Relaxed structures from a DFT study of a free-standing (011) film of 4 cation layers cut from polar orthorhombic (Pca21) Hf0.5Zr0.5O2; polar axis c, Hf and Zr in alternate planes, with 1 × (F⁻ added on the positive face and O replaced by F on the negative face) per 37 Å² cell

They can include metastable forms, forms that only their symmetry keeps from distorting, and reference structures, such as a clean host or a free molecule. Many lattices were held, and may come from another functional. Learned potentials proposed many of the starting structures, and made any amorphous part.

A film (2 F, 4 Hf, 15 O and 4 Zr atoms), relaxed in r2SCAN+rVV10:
25
Lattice="5.2481 0 0 0.0182 7.1418 0 0 0 21.9" pbc="T T F"
F 5.218 6.775 7.009
Hf 0.112 0.163 8.829
O 4.034 1.731 8.765
O 1.336 1.802 8.817
O 3.524 4.391 9.214
O 0.842 5.281 9.21
Zr 0.021 3.374 9.358
O 3.952 6.928 10.349
Hf 2.752 1.678 10.369
Zr 2.442 5.312 10.527
O 1.296 0.144 10.714
O 1.615 3.351 11.007
O 4.423 2.719 11.108
O 3.817 5.135 12.229
Zr 5.045 7.014 12.21
O 3.212 0.954 12.491
O 1.201 5.417 12.526
Hf 0.047 3.571 12.792
O 0.608 1.529 13.123
Hf 2.675 5.204 13.984
Zr 2.377 1.656 14.12
O 3.827 3.33 14.148
F 4.607 6.236 14.224
O 1.412 3.624 14.364
O 2.24 6.965 14.891
